Relaxed structures: Nb2C

In Nb2C, one Nb atom in 18 was replaced by As, La or Lu. All runs used one cell of 27 atoms, in which the atoms and the lattice relaxed.

As substituting for Nb in Nb2C (P-31m), 1 in 18, relaxed in r2SCAN:
27
Lattice="2.6532 4.6876 -4.9007 2.6532 -4.6876 -4.9007 -5.5577 0 -5.0381" pbc="T T T"
Nb -1.995 -3.078 -11.168
Nb 0.772 -1.552 -11.156
Nb 0.772 1.552 -11.156
Nb -1.995 3.078 -11.168
Nb -2.005 0 -11.129
Nb 3.391 0 -11.084
C -0.146 0 -9.875
C 5.144 0 -9.946
Nb -1.01 -1.65 -8.704
Nb -1.01 1.65 -8.704
Nb 1.711 0 -8.629
C -2.827 -1.558 -7.477
C -2.827 1.558 -7.477
C 2.639 -1.537 -7.351
C 2.639 1.537 -7.351
C -0.039 -3.05 -7.342
C -0.039 3.05 -7.342
Nb -2.032 0 -6.167
Nb 0.834 -1.532 -6.11
Nb 0.834 1.532 -6.11
C -0.146 0 -4.873
As -4.119 0 -4.004
Nb 1.773 -3.082 -3.691
Nb -0.944 -1.608 -3.658
Nb 1.835 0 -3.696
Nb -0.944 1.608 -3.658
Nb 1.773 3.082 -3.691

As substituting for Nb in Nb2C (P-31m), 1 in 18, relaxed in PBEsol:
27
Lattice="2.6381 4.65 -4.8708 2.6381 -4.65 -4.8708 -5.5039 0 -4.9954" pbc="T T T"
Nb -1.966 -3.058 -11.082
Nb 0.776 -1.535 -11.087
Nb -1.968 0 -11.057
Nb 0.776 1.535 -11.087
Nb -1.966 3.058 -11.082
Nb 3.382 0 -11.01
C 5.125 0 -9.872
C -0.129 0 -9.81
Nb -0.994 -1.619 -8.632
Nb 1.712 0 -8.572
Nb -0.994 1.619 -8.632
C -2.799 -1.541 -7.414
C -2.799 1.541 -7.414
C -0.039 -3.04 -7.311
C 2.625 -1.528 -7.307
C 2.625 1.528 -7.307
C -0.039 3.04 -7.311
Nb 0.831 -1.523 -6.083
Nb -1.995 0 -6.114
Nb 0.831 1.523 -6.083
C -0.12 0 -4.852
As -4.032 0 -3.934
Nb 1.765 -3.063 -3.664
Nb 1.812 0 -3.668
Nb 1.765 3.063 -3.664
Nb -0.932 -1.588 -3.637
Nb -0.932 1.588 -3.637

As substituting for Nb in Nb2C (P-31m), 1 in 18, relaxed in r2SCAN+SOC:
27
Lattice="2.6524 4.6867 -4.9022 2.6524 -4.6867 -4.9022 -5.5565 0 -5.04" pbc="T T T"
Nb -1.995 -3.078 -11.173
Nb 0.772 -1.552 -11.157
Nb 0.772 1.552 -11.157
Nb -1.995 3.078 -11.173
Nb -2.004 0 -11.133
Nb 3.389 0 -11.087
C -0.147 0 -9.877
Nb -1.01 -1.65 -8.706
Nb -1.01 1.65 -8.706
Nb 1.711 0 -8.632
C -2.826 -1.557 -7.48
C -2.826 1.557 -7.48
C 2.638 -1.536 -7.354
C 2.638 1.536 -7.354
C -0.039 -3.051 -7.344
C -0.039 3.051 -7.344
Nb -2.03 0 -6.169
Nb 0.833 -1.531 -6.112
Nb 0.833 1.531 -6.112
C -0.146 0 -4.875
As -4.12 0 -4.008
Nb 1.773 -3.082 -3.692
Nb -0.944 -1.607 -3.659
Nb 1.835 0 -3.697
Nb -0.944 1.607 -3.659
Nb 1.773 3.082 -3.692
C -0.162 0 -0.146

As substituting for Nb in Nb2C (P-31m), 1 in 18, relaxed in HSE06:
27
Lattice="2.6386 4.6541 -4.8712 2.6386 -4.6541 -4.8712 -5.5305 0 -5.0097" pbc="T T T"
Nb -1.987 -3.056 -11.101
Nb 0.766 -1.537 -11.098
Nb -2.004 0 -11.061
Nb 0.766 1.537 -11.098
Nb -1.987 3.056 -11.101
Nb 3.376 0 -11.01
C 5.122 0 -9.879
C -0.147 0 -9.816
Nb -1.007 -1.644 -8.654
Nb -1.007 1.644 -8.654
Nb 1.702 0 -8.58
C -2.815 -1.545 -7.435
C -2.815 1.545 -7.435
C -0.041 -3.042 -7.306
C 2.622 -1.525 -7.307
C 2.622 1.525 -7.307
C -0.041 3.042 -7.306
Nb 0.824 -1.525 -6.078
Nb -2.032 0 -6.127
Nb 0.824 1.525 -6.078
C -0.14 0 -4.847
As -4.091 0 -3.961
Nb 1.762 -3.059 -3.668
Nb 1.832 0 -3.675
Nb 1.762 3.059 -3.668
Nb -0.941 -1.597 -3.637
Nb -0.941 1.597 -3.637

As substituting for Nb in Nb2C (P-31m), 1 in 18, relaxed in HISS:
27
Lattice="2.6299 4.6421 -4.8601 2.6299 -4.6421 -4.8601 -5.5212 0 -5.0031" pbc="T T T"
Nb -1.987 -3.047 -11.083
Nb 0.76 -1.535 -11.074
Nb 0.76 1.535 -11.074
Nb -1.987 3.047 -11.083
Nb -2.01 0 -11.036
Nb 3.363 0 -10.983
C 5.107 0 -9.856
C -0.153 0 -9.796
Nb -1.008 -1.648 -8.642
Nb 1.692 0 -8.565
Nb -1.008 1.648 -8.642
C -2.811 -1.541 -7.426
C -2.811 1.541 -7.426
C -0.041 -3.035 -7.286
C 2.612 -1.519 -7.29
C 2.612 1.519 -7.29
C -0.041 3.035 -7.286
Nb 0.818 -1.522 -6.061
Nb -2.038 0 -6.113
Nb 0.818 1.522 -6.061
C -0.147 0 -4.832
As -4.1 0 -3.97
Nb 1.755 -3.05 -3.66
Nb 1.833 0 -3.669
Nb 1.755 3.05 -3.66
Nb -0.942 -1.596 -3.629
Nb -0.942 1.596 -3.629

La substituting for Nb in Nb2C (P-31m), 1 in 18, relaxed in r2SCAN:
27
Lattice="2.6706 4.7509 -4.9518 2.6706 -4.7509 -4.9518 -5.583 0 -5.0839" pbc="T T T"
Nb -2.073 -3.135 -11.342
Nb -2 0 -11.273
Nb -2.073 3.135 -11.342
Nb 0.729 -1.648 -11.184
Nb 3.367 0 -11.173
Nb 0.729 1.648 -11.184
C -0.145 0 -9.991
C 5.163 0 -10.032
Nb -1.046 -1.539 -8.712
Nb 1.715 0 -8.702
Nb -1.046 1.539 -8.712
C -2.905 -1.593 -7.56
C -2.905 1.593 -7.56
C -0.079 -3.038 -7.387
C 2.645 -1.546 -7.431
C 2.645 1.546 -7.431
C -0.079 3.038 -7.387
Nb -1.829 0 -6.424
Nb 0.85 -1.565 -6.168
Nb 0.85 1.565 -6.168
C -0.15 0 -4.927
La -3.613 0 -4.015
Nb 1.758 -3.139 -3.745
Nb -0.934 -1.66 -3.71
Nb 1.798 0 -3.726
Nb -0.934 1.66 -3.71
Nb 1.758 3.139 -3.745

La substituting for Nb in Nb2C (P-31m), 1 in 18, relaxed in PBEsol:
27
Lattice="2.6516 4.7101 -4.9205 2.6516 -4.7101 -4.9205 -5.5306 0 -5.0449" pbc="T T T"
Nb -2.044 -3.109 -11.259
Nb -2.044 3.109 -11.259
Nb -1.964 0 -11.197
Nb 0.734 -1.63 -11.119
Nb 3.349 0 -11.115
Nb 0.734 1.63 -11.119
C 5.12 0 -9.965
C -0.129 0 -9.928
Nb -1.027 -1.527 -8.652
Nb -1.027 1.527 -8.652
Nb 1.702 0 -8.64
C -2.867 -1.576 -7.5
C -2.867 1.576 -7.5
C 2.63 -1.534 -7.384
C 2.63 1.534 -7.384
C -0.075 -3.014 -7.347
C -0.075 3.014 -7.347
Nb -1.83 0 -6.346
Nb 0.848 -1.544 -6.136
Nb 0.848 1.544 -6.136
C -0.127 0 -4.897
La -3.592 0 -3.979
Nb 1.745 -3.112 -3.717
Nb -0.925 -1.637 -3.684
Nb 1.781 0 -3.694
Nb -0.925 1.637 -3.684
Nb 1.745 3.112 -3.717

La substituting for Nb in Nb2C (P-31m), 1 in 18, relaxed in r2SCAN+SOC:
27
Lattice="2.6705 4.7516 -4.9515 2.6705 -4.7516 -4.9515 -5.5817 0 -5.083" pbc="T T T"
Nb -2.071 -3.135 -11.34
Nb -1.999 0 -11.272
Nb -2.071 3.135 -11.34
Nb 0.73 -1.648 -11.183
Nb 3.368 0 -11.173
Nb 0.73 1.648 -11.183
C -0.144 0 -9.99
C 5.164 0 -10.031
Nb -1.046 -1.539 -8.711
Nb 1.716 0 -8.701
Nb -1.046 1.539 -8.711
C -2.903 -1.593 -7.559
C -2.903 1.593 -7.559
C -0.078 -3.039 -7.387
C 2.645 -1.546 -7.431
C 2.645 1.546 -7.431
C -0.078 3.039 -7.387
Nb -1.829 0 -6.424
Nb 0.85 -1.565 -6.168
Nb 0.85 1.565 -6.168
C -0.15 0 -4.926
La -3.613 0 -4.013
Nb 1.758 -3.139 -3.745
Nb -0.934 -1.66 -3.709
Nb 1.797 0 -3.725
Nb -0.934 1.66 -3.709
Nb 1.758 3.139 -3.745

La substituting for Nb in Nb2C (P-31m), 1 in 18, relaxed in HSE06:
27
Lattice="2.6578 4.7222 -4.9263 2.6578 -4.7222 -4.9263 -5.5547 0 -5.0568" pbc="T T T"
Nb -2.061 -3.116 -11.286
Nb -2.061 3.116 -11.286
Nb -1.997 0 -11.213
Nb 0.724 -1.639 -11.125
Nb 3.344 0 -11.104
Nb 0.724 1.639 -11.125
C 5.148 0 -9.981
C -0.146 0 -9.936
Nb -1.045 -1.534 -8.669
Nb 1.712 0 -8.659
Nb -1.045 1.534 -8.669
C -2.891 -1.581 -7.523
C -2.891 1.581 -7.523
C 2.63 -1.536 -7.393
C 2.63 1.536 -7.393
C -0.077 -3.023 -7.348
C -0.077 3.023 -7.348
Nb -1.811 0 -6.404
Nb 0.848 -1.559 -6.133
Nb 0.848 1.559 -6.133
C -0.151 0 -4.901
La -3.589 0 -3.992
Nb 1.749 -3.123 -3.723
Nb -0.929 -1.654 -3.689
Nb 1.797 0 -3.707
Nb -0.929 1.654 -3.689
Nb 1.749 3.123 -3.723

La substituting for Nb in Nb2C (P-31m), 1 in 18, relaxed in HISS:
27
Lattice="2.6515 4.7136 -4.916 2.6515 -4.7136 -4.916 -5.5437 0 -5.0475" pbc="T T T"
Nb -2.057 -3.11 -11.263
Nb -2.057 3.11 -11.263
Nb -2.003 0 -11.189
Nb 0.721 -1.637 -11.099
Nb 3.338 0 -11.073
Nb 0.721 1.637 -11.099
C 5.142 0 -9.961
C -0.151 0 -9.915
Nb -1.047 -1.53 -8.655
Nb -1.047 1.53 -8.655
Nb 1.712 0 -8.646
C -2.888 -1.58 -7.512
C -2.888 1.58 -7.512
C 2.622 -1.532 -7.377
C 2.622 1.532 -7.377
C -0.074 -3.02 -7.33
C -0.074 3.02 -7.33
Nb -1.799 0 -6.405
Nb 0.845 -1.562 -6.114
Nb 0.845 1.562 -6.114
C -0.162 0 -4.888
La -3.575 0 -3.986
Nb 1.745 -3.116 -3.717
Nb -0.928 -1.656 -3.682
Nb 1.796 0 -3.703
Nb -0.928 1.656 -3.682
Nb 1.745 3.116 -3.717

Lu substituting for Nb in Nb2C (P-31m), 1 in 18, relaxed in r2SCAN:
27
Lattice="2.6899 4.7279 -4.9634 2.6899 -4.7279 -4.9634 -5.484 0 -5.0204" pbc="T T T"
Nb -1.905 -3.138 -11.248
Nb 0.848 -1.633 -11.171
Nb -1.875 0 -11.241
Nb 3.486 0 -11.186
Nb 0.848 1.633 -11.171
Nb -1.905 3.138 -11.248
C -0.051 0 -9.962
C 5.29 0 -9.988
Nb -0.969 -1.573 -8.722
Nb 1.787 0 -8.701
Nb -0.969 1.573 -8.722
C -2.789 -1.579 -7.51
C -2.789 1.579 -7.51
C -0.035 -3.085 -7.419
C 2.681 -1.565 -7.45
C 2.681 1.565 -7.45
C -0.035 3.085 -7.419
Nb -1.831 0 -6.33
Nb 0.897 -1.57 -6.19
Nb 0.897 1.57 -6.19
C -0.075 0 -4.956
Lu -3.665 0 -3.796
Nb 1.777 -3.119 -3.75
Nb -0.934 -1.609 -3.71
Nb 1.82 0 -3.739
Nb -0.934 1.609 -3.71
Nb 1.777 3.119 -3.75

Lu substituting for Nb in Nb2C (P-31m), 1 in 18, relaxed in PBEsol:
27
Lattice="2.6686 4.685 -4.936 2.6686 -4.685 -4.936 -5.4422 0 -4.9935" pbc="T T T"
Nb -1.897 -3.111 -11.192
Nb -1.857 0 -11.181
Nb -1.897 3.111 -11.192
Nb 0.836 -1.616 -11.116
Nb 3.456 0 -11.125
Nb 0.836 1.616 -11.116
C -0.05 0 -9.911
C 5.252 0 -9.93
Nb -0.958 -1.556 -8.668
Nb -0.958 1.556 -8.668
Nb 1.766 0 -8.649
C -2.768 -1.564 -7.467
C -2.768 1.564 -7.467
C -0.037 -3.061 -7.382
C 2.659 -1.549 -7.409
C 2.659 1.549 -7.409
C -0.037 3.061 -7.382
Nb -1.817 0 -6.288
Nb 0.886 -1.552 -6.162
Nb 0.886 1.552 -6.162
C -0.068 0 -4.929
Lu -3.631 0 -3.781
Nb 1.763 -3.094 -3.723
Nb -0.924 -1.591 -3.688
Nb 1.802 0 -3.714
Nb -0.924 1.591 -3.688
Nb 1.763 3.094 -3.723

Lu substituting for Nb in Nb2C (P-31m), 1 in 18, relaxed in r2SCAN+SOC:
27
Lattice="2.6901 4.7278 -4.9632 2.6901 -4.7278 -4.9632 -5.4823 0 -5.019" pbc="T T T"
Nb -1.902 -3.138 -11.245
Nb 0.85 -1.633 -11.171
Nb -1.873 0 -11.24
Nb 3.488 0 -11.185
Nb 0.85 1.633 -11.171
Nb -1.902 3.138 -11.245
C -0.049 0 -9.961
C 5.292 0 -9.986
Nb -0.968 -1.573 -8.721
Nb 1.788 0 -8.7
Nb -0.968 1.573 -8.721
C -2.787 -1.579 -7.508
C -2.787 1.579 -7.508
C -0.034 -3.086 -7.42
C 2.681 -1.565 -7.449
C 2.681 1.565 -7.449
C -0.034 3.086 -7.42
Nb -1.831 0 -6.328
Nb 0.897 -1.57 -6.19
Nb 0.897 1.57 -6.19
C -0.075 0 -4.956
Lu -3.664 0 -3.794
Nb 1.777 -3.119 -3.749
Nb -0.934 -1.609 -3.71
Nb 1.82 0 -3.739
Nb -0.934 1.609 -3.71
Nb 1.777 3.119 -3.749

Lu substituting for Nb in Nb2C (P-31m), 1 in 18, relaxed in HSE06:
27
Lattice="2.6712 4.7043 -4.9362 2.6712 -4.7043 -4.9362 -5.4594 0 -5.0002" pbc="T T T"
Nb -1.904 -3.119 -11.197
Nb -1.879 0 -11.189
Nb -1.904 3.119 -11.197
Nb 0.834 -1.63 -11.112
Nb 3.449 0 -11.121
Nb 0.834 1.63 -11.112
C -0.058 0 -9.912
C 5.248 0 -9.939
Nb -0.974 -1.567 -8.683
Nb 1.776 0 -8.657
Nb -0.974 1.567 -8.683
C -2.781 -1.57 -7.478
C -2.781 1.57 -7.478
C -0.038 -3.065 -7.376
C 2.66 -1.555 -7.409
C 2.66 1.555 -7.409
C -0.038 3.065 -7.376
Nb -1.828 0 -6.31
Nb 0.887 -1.562 -6.154
Nb 0.887 1.562 -6.154
C -0.087 0 -4.928
Lu -3.649 0 -3.782
Nb 1.765 -3.102 -3.731
Nb -0.932 -1.608 -3.689
Nb 1.814 0 -3.72
Nb -0.932 1.608 -3.689
Nb 1.765 3.102 -3.731

Lu substituting for Nb in Nb2C (P-31m), 1 in 18, relaxed in HISS:
27
Lattice="2.6666 4.6949 -4.9221 2.6666 -4.6949 -4.9221 -5.4487 0 -4.9853" pbc="T T T"
Nb -1.896 -3.113 -11.16
Nb -1.881 0 -11.153
Nb -1.896 3.113 -11.16
Nb 0.835 -1.627 -11.079
Nb 3.446 0 -11.087
Nb 0.835 1.627 -11.079
C -0.06 0 -9.882
C 5.239 0 -9.911
Nb -0.973 -1.566 -8.662
Nb -0.973 1.566 -8.662
Nb 1.778 0 -8.637
C -2.774 -1.567 -7.458
C -2.774 1.567 -7.458
C -0.036 -3.06 -7.354
C 2.655 -1.552 -7.387
C 2.655 1.552 -7.387
C -0.036 3.06 -7.354
Nb -1.829 0 -6.292
Nb 0.887 -1.562 -6.133
Nb 0.887 1.562 -6.133
C -0.092 0 -4.913
Lu -3.644 0 -3.769
Nb 1.763 -3.093 -3.722
Nb -0.932 -1.609 -3.68
Nb 1.815 0 -3.713
Nb -0.932 1.609 -3.68
Nb 1.763 3.093 -3.722
